Relaxed structures: Fm-3m Pd(110) on I4/m Ga2Te5(101)

4 cells of Pd(110) on 1 of Ga2Te5(101), with [1-11] along [1-1-1]; the film is strained by +2.8% and −4.3% in the plane and +0.4% along its normal. The learned potential PET-MAD placed the film on the substrate, for up to three pairs of terminations. DFT then relaxed up to 6 Å on each side of the interface, with the rest of the substrate held and the rest of the film rigid, and the same atoms of each slab alone.

The interface (Ga10Pd36Te25), relaxed in r2SCAN+rVV10:
71
Lattice="6.6256 0 0 1.7763 6.383 0 0 0 50.4" pbc="T T F"
Te 3.451 4.487 6.912
Te 6.546 1.798 7.908
Ga 2.31 2.756 8.35
Te 5.634 4.567 8.71
Te 3.327 0.951 9.939
Ga 0.714 0.62 10.168
Te 1.685 4.558 10.579
Te 6.384 1.681 12.409
Ga 7.345 5.58 12.826
Te 4.734 5.309 13.163
Te 2.256 1.714 14.129
Te 1.555 4.502 15.094
Ga 5.569 4.231 15.432
Te 4.754 1.747 15.848
Te 4.607 5.365 17.622
Ga 3.793 2.881 18.038
Te 1.181 2.61 18.376
Te 7.105 5.398 19.341
Te 4.628 1.803 20.307
Ga 2.016 1.532 20.645
Te 2.978 5.431 21.061
Te 1.055 2.666 22.834
Ga 0.24 0.182 23.251
Te 6.031 6.294 23.588
Te 3.553 2.699 24.554
Te 2.851 5.487 25.52
Ga 6.865 5.216 25.857
Te 6.051 2.732 26.274
Te 5.622 6.373 27.88
Te 2.528 3.502 28.543
Ga 5.108 3.842 28.519
Te 5.745 0.884 30.122
Ga 2.321 5.025 30.613
Te 2.175 1.321 31.43
Te 6.009 4.206 31.377
Pd 4.374 0.31 32.386
Pd 6.405 1.923 32.541
Pd 3.885 5.23 32.495
Pd 1.801 3.649 32.59
Pd 4.109 2.788 33.866
Pd 6.184 4.397 34.05
Pd 1.69 5.987 33.968
Pd 2.032 1.193 34.054
Pd 4.277 0.4 35.329
Pd 6.363 1.999 35.349
Pd 1.846 3.59 35.38
Pd 3.938 5.175 35.359
Pd 2.003 1.188 36.742
Pd 4.107 2.78 36.702
Pd 6.2 4.388 36.749
Pd 1.675 5.988 36.725
Pd 4.263 0.394 38.121
Pd 6.364 1.99 38.121
Pd 1.839 3.586 38.121
Pd 3.939 5.181 38.121
Pd 2.001 1.192 39.47
Pd 4.102 2.788 39.47
Pd 6.202 4.384 39.47
Pd 1.677 5.98 39.47
Pd 4.269 0.399 40.84
Pd 6.37 1.995 40.84
Pd 1.844 3.59 40.84
Pd 3.945 5.186 40.84
Pd 2.007 1.195 42.257
Pd 4.107 2.79 42.257
Pd 6.208 4.386 42.257
Pd 1.683 5.982 42.257
Pd 4.27 0.394 43.525
Pd 6.37 1.99 43.525
Pd 1.845 3.585 43.525
Pd 3.945 5.181 43.525

The strained slab of Fm-3m Pd(110) alone (Pd36), relaxed in r2SCAN+rVV10:
36
Lattice="6.6256 0 0 1.7763 6.383 0 0 0 24" pbc="T T F"
Pd 4.254 0.385 6.586
Pd 6.354 1.981 6.585
Pd 1.829 3.577 6.586
Pd 3.93 5.172 6.586
Pd 1.99 1.183 7.833
Pd 4.091 2.779 7.833
Pd 6.191 4.374 7.833
Pd 1.666 5.97 7.833
Pd 4.252 0.384 9.262
Pd 6.352 1.98 9.262
Pd 1.827 3.576 9.262
Pd 3.928 5.172 9.262
Pd 1.988 1.182 10.621
Pd 4.088 2.777 10.621
Pd 6.189 4.373 10.621
Pd 1.664 5.969 10.621
Pd 4.25 0.384 12.006
Pd 6.351 1.979 12.006
Pd 1.826 3.575 12.006
Pd 3.926 5.171 12.006
Pd 1.988 1.182 13.355
Pd 4.089 2.778 13.355
Pd 6.189 4.373 13.355
Pd 1.664 5.969 13.355
Pd 4.256 0.388 14.726
Pd 6.357 1.984 14.726
Pd 1.832 3.58 14.726
Pd 3.932 5.176 14.726
Pd 1.994 1.184 16.142
Pd 4.094 2.78 16.142
Pd 6.195 4.376 16.142
Pd 1.67 5.971 16.142
Pd 4.257 0.383 17.411
Pd 6.357 1.979 17.411
Pd 1.832 3.575 17.411
Pd 3.933 5.171 17.411
